Relaxed point defects in BaCu2Te2 (Pnma)

Each is one defect in a periodic cell, named by the atoms that it adds and removes. Nearby atoms may have rearranged, and its site needn't be the most stable one. Unless it was free, the lattice is the bulk crystal's, which may come from another functional.

One Cu vacancy (Ba12Cu23Te24), relaxed in r2SCAN+rVV10:
59
Lattice="-10.0251 0 0 -10.0251 0 -11.4328 -20.0502 -13.2604 0" pbc="T T T"
Te -28.51 -9.941 -10.958
Te -18.454 -5.525 -10.967
Te -18.485 -1.11 -10.958
Cu -25.87 -9.927 -10.932
Cu -25.824 -5.525 -10.902
Cu -15.845 -1.123 -10.932
Cu -29.505 -7.732 -10.117
Cu -19.479 -3.318 -10.117
Te -35.293 -12.155 -9.54
Te -25.261 -7.738 -9.516
Te -15.236 -3.312 -9.516
Ba -32.427 -9.978 -9.43
Ba -22.442 -5.525 -9.411
Ba -12.377 -1.072 -9.43
Ba -27.472 -9.956 -7.751
Ba -17.447 -1.094 -7.751
Te -30.215 -12.155 -7.657
Ba -17.446 -5.525 -7.734
Te -20.272 -7.743 -7.625
Te -20.272 -3.308 -7.625
Cu -24.558 -12.155 -7.024
Cu -24.525 -7.736 -7.019
Cu -14.5 -3.315 -7.019
Cu -20.806 -10.014 -6.223
Te -23.469 -9.95 -6.193
Te -23.472 -5.525 -6.17
Cu -20.815 -5.525 -6.234
Te -13.444 -1.101 -6.193
Cu -10.78 -1.036 -6.223
Te -16.635 -7.735 -5.263
Te -16.635 -3.315 -5.263
Cu -29.386 -12.155 -5.19
Te -26.687 -12.155 -5.245
Cu -19.287 -7.744 -5.185
Cu -19.287 -3.307 -5.185
Cu -25.598 -9.95 -4.436
Cu -15.577 -5.525 -4.417
Cu -15.573 -1.1 -4.436
Te -19.844 -9.936 -3.765
Te -19.835 -5.525 -3.786
Te -9.819 -1.114 -3.765
Ba -22.667 -12.155 -3.711
Ba -22.653 -7.747 -3.7
Ba -12.628 -3.304 -3.7
Ba -27.704 -12.155 -1.981
Ba -17.649 -7.743 -1.997
Ba -7.624 -3.308 -1.997
Te -24.868 -9.937 -1.939
Te -14.821 -5.525 -1.925
Te -4.817 -1.114 -1.939
Cu -10.553 -5.525 -1.286
Cu -20.538 -9.97 -1.237
Cu -10.513 -1.08 -1.237
Cu -24.295 -12.155 -0.571
Te -21.686 -12.155 -0.502
Te -21.641 -7.736 -0.458
Cu -14.263 -7.739 -0.533
Cu -14.263 -3.311 -0.533
Te -11.616 -3.314 -0.458
